Relaxed point defects in Co8Ni (I4/mmm)

Each is one defect in a periodic cell, named by the atoms that it adds and removes. Nearby atoms may have rearranged, and its site needn't be the most stable one. Unless it was free, the lattice is the bulk crystal's, which may come from another functional.

One Co vacancy (Co63Ni8, net moment 122.8 μB), relaxed in r2SCAN:
71
Lattice="7.4528 0 -7.0126 0 -7.4528 -7.0126 -7.4528 0 -7.0126" pbc="T T T"
Co 0.007 -4.978 -17.542
Co -3.737 -6.22 -15.757
Co -1.238 -6.212 -15.781
Co 1.243 -6.212 -15.779
Co 3.726 -6.209 -15.781
Co -1.244 -3.727 -15.775
Co 1.247 -3.729 -15.78
Co -4.972 -4.974 -14.025
Co -2.495 -4.981 -14.025
Co -0.005 -4.966 -14.025
Co 2.489 -4.96 -14.025
Co -2.481 -2.493 -14.025
Co 0.012 -2.467 -14.025
Co -6.202 -6.223 -12.294
Co -3.737 -6.22 -12.293
Co -1.238 -6.212 -12.27
Co 1.243 -6.212 -12.272
Co 3.726 -6.209 -12.269
Co 6.209 -6.212 -12.272
Ni -3.725 -3.724 -12.271
Co -1.244 -3.727 -12.276
Co 1.247 -3.729 -12.271
Ni 3.728 -3.729 -12.271
Co -1.244 -1.241 -12.272
Co 1.251 -1.23 -12.294
Co -4.967 -4.968 -10.523
Co -2.49 -4.973 -10.531
Co 0.007 -4.978 -10.508
Co 2.486 -4.968 -10.514
Co 4.963 -4.973 -10.507
Co -4.967 -2.485 -10.514
Co -2.49 -2.48 -10.507
Co 0.007 -2.475 -10.53
Co 2.486 -2.485 -10.523
Co 4.963 -2.48 -10.531
Co -2.481 0 -10.513
Ni 0 0 -10.522
Co 2.481 0 -10.536
Co -1.244 -6.212 -8.766
Ni -3.725 -3.729 -8.767
Co -1.244 -3.726 -8.762
Co 1.247 -3.724 -8.767
Ni 3.728 -3.724 -8.767
Co -1.238 -1.241 -8.768
Co 1.243 -1.241 -8.766
Co 3.726 -1.243 -8.769
Co 6.209 -1.241 -8.766
Co 1.251 -6.223 -8.744
Co -6.202 -1.23 -8.744
Co -3.737 -1.233 -8.745
Co -2.481 -4.96 -7.013
Co 0.012 -4.986 -7.013
Co -4.972 -2.479 -7.013
Co -2.495 -2.472 -7.013
Co -0.005 -2.487 -7.013
Co 2.489 -2.493 -7.013
Ni -7.451 0 -7.013
Co -2.489 0 -7.013
Ni -0.009 0 -7.013
Co 2.483 0 -7.013
Co 4.973 0 -7.013
Co -1.244 -3.726 -5.263
Co 1.247 -3.724 -5.258
Co -3.737 -1.233 -5.281
Co -1.238 -1.241 -5.257
Co 1.243 -1.241 -5.259
Co 3.726 -1.243 -5.257
Co 0.007 -2.475 -3.496
Co -2.481 0 -3.512
Ni 0 0 -3.503
Co 2.481 0 -3.489

One Ni vacancy (Co64Ni7, net moment 123.9 μB), relaxed in r2SCAN:
71
Lattice="7.4528 0 -7.0126 0 -7.4528 -7.0126 -7.4528 0 -7.0126" pbc="T T T"
Co 0 -4.973 -17.529
Co -3.73 -6.207 -15.78
Co -1.244 -6.208 -15.772
Co 1.244 -6.208 -15.772
Co 3.73 -6.207 -15.78
Co -1.245 -3.723 -15.78
Co 1.245 -3.723 -15.78
Co -2.49 -4.963 -14.025
Co 0 -4.957 -14.025
Co 2.49 -4.963 -14.025
Co 0 -2.458 -14.025
Co -6.227 -6.227 -12.28
Co -3.73 -6.207 -12.27
Co -1.244 -6.208 -12.278
Co 1.244 -6.208 -12.278
Co 3.73 -6.207 -12.27
Co 6.227 -6.227 -12.28
Ni -3.726 -3.726 -12.275
Co -1.245 -3.723 -12.27
Co 1.245 -3.723 -12.27
Ni 3.726 -3.726 -12.275
Co -1.226 -1.226 -12.28
Co 1.226 -1.226 -12.28
Co -4.97 -4.97 -10.523
Co -2.483 -4.97 -10.515
Co 0 -4.973 -10.521
Co 2.483 -4.97 -10.515
Co 4.97 -4.97 -10.523
Co -4.97 -2.483 -10.515
Co -2.483 -2.483 -10.523
Co 0 -2.48 -10.517
Co 2.483 -2.483 -10.523
Co 4.97 -2.483 -10.515
Co -2.48 0 -10.517
Ni 0 0 -10.515
Co 2.48 0 -10.517
Co -1.226 -6.227 -8.758
Co 1.226 -6.227 -8.758
Ni -3.726 -3.726 -8.762
Co -1.245 -3.73 -8.768
Co 1.245 -3.73 -8.768
Ni 3.726 -3.726 -8.762
Co -6.227 -1.226 -8.758
Co -3.73 -1.245 -8.768
Co -1.244 -1.244 -8.76
Co 1.244 -1.244 -8.76
Co 3.73 -1.245 -8.768
Co 6.227 -1.226 -8.758
Co -2.471 -4.982 -7.013
Co 0 -4.995 -7.013
Co 2.471 -4.982 -7.013
Co -4.982 -2.471 -7.013
Co -2.49 -2.49 -7.013
Co 0 -2.496 -7.013
Co 2.49 -2.49 -7.013
Co 4.982 -2.471 -7.013
Co -4.995 0 -7.013
Co -2.496 0 -7.013
Ni 0 0 -7.013
Co 2.496 0 -7.013
Co 4.995 0 -7.013
Co -1.245 -3.73 -5.258
Co 1.245 -3.73 -5.258
Co -3.73 -1.245 -5.258
Co -1.244 -1.244 -5.266
Co 1.244 -1.244 -5.266
Co 3.73 -1.245 -5.258
Co 0 -2.48 -3.509
Co -2.48 0 -3.509
Ni 0 0 -3.511
Co 2.48 0 -3.509
